Relaxed structures: F-43m SiGe(110) on Cmc21 Sr2Nb2O7(010)

3 cells of SiGe(110) on 3 of Sr2Nb2O7(010), with [1-1-2] along [10-1]; the film is strained by +3.3% and +1.3% in the plane and −1.0% along its normal. The learned potential PET-MAD placed the film on the substrate, for up to three pairs of terminations. DFT then relaxed up to 6 Å on each side of the interface, with the rest of the substrate held and the rest of the film rigid, and the same atoms of each slab alone.

The interface (Ge36H6Nb24O84Si36Sr24), relaxed in r2SCAN+rVV10:
210
Lattice="3.9609 5.7132 0 -7.9218 5.7132 0 0 0 64" pbc="T T F"
O 0.003 1.044 7.379
O -3.958 6.757 7.379
O 0.003 6.757 7.379
O -3.958 3.892 7.757
O 0.003 3.892 7.757
O -3.958 9.605 7.757
Sr -1.979 2.408 8.068
Sr -5.94 8.121 8.068
Sr -1.979 8.121 8.068
Nb -3.956 5.456 8.651
Nb 0.005 5.456 8.651
Nb -3.956 11.169 8.651
O -5.94 5.666 9.033
O -1.979 5.666 9.033
O 1.982 5.666 9.033
O 0.002 1.749 10.06
O -3.959 7.462 10.06
O 0.002 7.462 10.06
O -3.959 4.607 10.604
O 0.002 4.607 10.604
O -3.959 10.32 10.604
Nb -3.949 2.877 11.515
Nb 0.012 2.877 11.515
Nb -3.949 8.59 11.515
O -1.979 2.993 11.749
O 1.982 2.993 11.749
Sr -5.936 5.734 11.667
Sr -1.975 5.734 11.667
Sr 1.986 5.734 11.667
O -1.979 8.706 11.749
O 0 1.424 12.856
O -3.961 7.137 12.856
O 0 7.137 12.856
O -3.961 4.28 13.272
O 0 4.28 13.272
O -3.961 9.994 13.272
Sr -1.98 2.875 14.442
Sr 1.981 2.875 14.442
O -5.941 5.855 14.367
O -1.98 5.855 14.367
O 1.981 5.855 14.367
Sr -1.98 8.588 14.442
Nb 0 0.006 14.618
Nb -3.961 5.72 14.618
Nb 0 5.72 14.618
O 0 1.74 15.536
O -3.961 7.453 15.536
O 0 7.453 15.536
O -3.961 4.558 16.039
O 0 4.558 16.039
O -3.961 10.271 16.039
O -1.98 2.883 17.091
O 1.981 2.883 17.091
O -1.98 8.596 17.091
Nb 0 2.689 17.393
Nb -3.961 8.402 17.393
Nb 0 8.402 17.393
O 0 1.18 18.405
O -3.961 6.893 18.405
O 0 6.893 18.405
Sr -5.941 5.352 18.561
Sr -1.98 5.352 18.561
Sr 1.981 5.352 18.561
O -3.961 3.9 18.807
O 0 3.899 18.807
O -3.961 9.613 18.807
O -5.941 6.756 20.648
O -1.981 6.756 20.648
O 1.981 6.756 20.648
Sr 0 2.495 20.893
Sr -3.961 8.209 20.893
Sr 0 8.209 20.893
O -1.98 4.036 21.049
O 1.981 4.036 21.049
O -1.98 9.749 21.049
Nb -5.941 5.546 22.061
Nb -1.98 5.546 22.061
Nb 1.981 5.546 22.061
O 0 0.026 22.363
O -3.961 5.739 22.363
O 0 5.739 22.363
O -1.981 1.701 23.416
O -5.941 7.414 23.416
O -1.981 7.414 23.416
O -5.941 4.597 23.918
O -1.98 4.597 23.918
O 1.981 4.597 23.918
Nb -1.98 2.863 24.836
Nb 1.981 2.863 24.836
Nb -1.98 8.576 24.836
Sr 0 0.018 25.013
Sr -3.961 5.731 25.013
Sr 0 5.731 25.013
O -3.961 2.999 25.087
O 0 2.998 25.087
O -3.961 8.712 25.087
O -5.941 7.137 26.182
O -1.98 7.137 26.182
O 1.981 7.137 26.182
O -1.98 4.28 26.598
O 1.981 4.28 26.598
O -1.98 9.994 26.598
O 0.002 0.136 27.682
Sr -3.952 2.904 27.742
Sr -0.005 2.918 27.714
O 0.009 5.836 27.731
O -3.962 5.86 27.712
Sr -3.949 8.627 27.755
Nb -5.945 5.749 27.894
Nb -1.976 5.772 27.924
Nb 1.995 5.752 27.936
O -1.952 1.825 28.827
O -1.984 7.526 28.819
O -5.956 7.53 28.854
O -5.943 4.643 29.378
O -2.009 4.663 29.427
O 2.032 4.676 29.461
O -3.912 2.897 30.39
O 0.011 3.034 30.399
O -3.985 8.621 30.473
Nb -1.941 2.687 30.669
Nb -5.954 8.358 30.66
Nb -1.933 8.406 30.733
Sr -3.943 5.396 31.237
O 2.104 6.804 31.441
Sr 0.009 5.399 31.464
O -5.989 6.806 31.526
O -1.948 6.795 31.522
Sr -3.902 10.973 31.528
O -1.883 9.68 32.044
O -1.99 3.918 32.266
O 1.844 3.746 32.384
Si 2.333 3.591 34.011
Si 0.672 7.108 34.036
Ge -3.693 7.746 33.964
Ge -2.592 3.726 34.078
Ge 2.689 5.905 34.443
Si -4.196 5.52 34.585
Ge 0.884 3.003 35.904
Si -1.104 4.395 35.929
Ge -5.86 4.777 36.046
Si -2.478 8.124 35.998
Si 0.272 0.66 36.103
Ge -0.498 6.751 36.068
Si 2.177 3.476 37.902
Ge -2.449 3.908 37.903
Si -4.415 5.348 37.935
Ge -3.8 7.725 37.944
Ge 2.816 5.843 37.968
Si 0.852 7.262 37.96
Si 0.201 0.603 39.881
Ge 0.838 2.967 39.882
Si -1.119 4.411 39.881
Ge -5.763 4.872 39.882
Ge -0.482 6.776 39.882
Si -2.439 8.22 39.881
Si 2.182 3.459 41.817
Ge -2.463 3.919 41.818
Si -4.42 5.364 41.817
Ge 2.819 5.824 41.818
Si 0.862 7.268 41.817
Ge -3.783 7.728 41.818
Si 0.201 0.603 43.753
Ge 0.838 2.967 43.754
Si -1.119 4.411 43.753
Ge -5.763 4.872 43.754
Ge -0.482 6.776 43.754
Si -2.439 8.22 43.753
Si 2.182 3.459 45.689
Ge -2.463 3.919 45.69
Si -4.42 5.364 45.689
Ge 2.819 5.824 45.69
Si 0.862 7.268 45.689
Ge -3.783 7.728 45.69
Si 0.201 0.603 47.625
Ge 0.838 2.967 47.626
Si -1.119 4.411 47.625
Ge -5.763 4.872 47.626
Ge -0.482 6.776 47.626
Si -2.439 8.22 47.625
Si 2.182 3.459 49.561
Ge -2.463 3.919 49.561
Si -4.42 5.364 49.561
Ge 2.819 5.824 49.561
Si 0.862 7.268 49.561
Ge -3.783 7.728 49.561
Si 0.204 0.601 51.497
Ge 0.844 2.966 51.497
Si -1.117 4.41 51.497
Ge -5.758 4.87 51.497
Ge -0.477 6.774 51.497
Si -2.437 8.219 51.497
Si 2.194 3.46 53.431
Ge -2.46 3.915 53.43
Si -4.407 5.364 53.431
Ge 2.821 5.819 53.43
Si 0.874 7.269 53.431
Ge -3.78 7.724 53.43
Si 0.229 0.612 55.327
Ge 0.818 2.954 55.315
Si -1.091 4.421 55.327
Ge -5.783 4.858 55.315
Ge -0.502 6.762 55.315
Si -2.411 8.23 55.327
H 1.624 3.225 56.597
H -1.882 4.158 56.567
H -4.977 5.129 56.597
H 3.399 6.062 56.567
H 0.304 7.034 56.597
H -3.202 7.966 56.567

The strained slab of F-43m SiGe(110) alone (Ge36H6Si36), relaxed in r2SCAN+rVV10:
78
Lattice="3.9609 5.7132 0 -7.9218 5.7132 0 0 0 35.84" pbc="T T F"
Ge -2.296 3.948 6.6
Ge 2.986 5.852 6.6
Ge -3.616 7.757 6.6
Si -4.019 5.475 7.333
Si 1.263 7.38 7.333
Si -5.339 9.284 7.333
Si 0.194 0.594 8.684
Ge 0.796 2.942 8.722
Si -1.126 4.402 8.684
Ge -5.806 4.847 8.722
Ge -0.524 6.751 8.722
Si -2.447 8.211 8.684
Si 2.222 3.471 10.64
Ge -2.417 3.937 10.646
Si -4.379 5.376 10.64
Ge 2.864 5.841 10.646
Si 0.902 7.28 10.64
Ge -3.737 7.746 10.646
Si 0.238 0.616 12.589
Ge 0.875 2.98 12.59
Si -1.082 4.425 12.589
Ge -5.727 4.885 12.59
Ge -0.446 6.789 12.59
Si -2.403 8.233 12.589
Si 2.218 3.472 14.525
Ge -2.426 3.933 14.525
Si -4.383 5.377 14.525
Ge 2.855 5.837 14.525
Si 0.898 7.281 14.525
Ge -3.746 7.741 14.525
Si 0.238 0.616 16.461
Ge 0.875 2.98 16.462
Si -1.082 4.425 16.461
Ge -5.727 4.885 16.462
Ge -0.446 6.789 16.462
Si -2.403 8.233 16.461
Si 2.218 3.472 18.397
Ge -2.426 3.933 18.397
Si -4.383 5.377 18.397
Ge 2.855 5.837 18.397
Si 0.898 7.281 18.397
Ge -3.746 7.741 18.397
Si 0.238 0.616 20.332
Ge 0.875 2.98 20.333
Si -1.082 4.425 20.332
Ge -5.727 4.885 20.333
Ge -0.446 6.789 20.333
Si -2.403 8.233 20.332
Si 2.218 3.472 22.268
Ge -2.426 3.933 22.269
Si -4.383 5.377 22.268
Ge 2.855 5.837 22.269
Si 0.898 7.281 22.268
Ge -3.746 7.741 22.269
Si 0.24 0.615 24.204
Ge 0.88 2.979 24.204
Si -1.08 4.423 24.204
Ge -5.721 4.883 24.204
Ge -0.44 6.788 24.204
Si -2.4 8.232 24.204
Si 2.231 3.473 26.139
Ge -2.424 3.928 26.137
Si -4.371 5.378 26.139
Ge 2.858 5.833 26.137
Si 0.91 7.282 26.139
Ge -3.744 7.737 26.137
Si 0.266 0.625 28.034
Ge 0.855 2.967 28.022
Si -1.055 4.434 28.034
Ge -5.747 4.871 28.022
Ge -0.465 6.776 28.022
Si -2.375 8.243 28.034
H 1.661 3.238 29.305
H -1.845 4.171 29.275
H -4.941 5.143 29.305
H 3.436 6.075 29.275
H 0.341 7.047 29.305
H -3.166 7.98 29.275
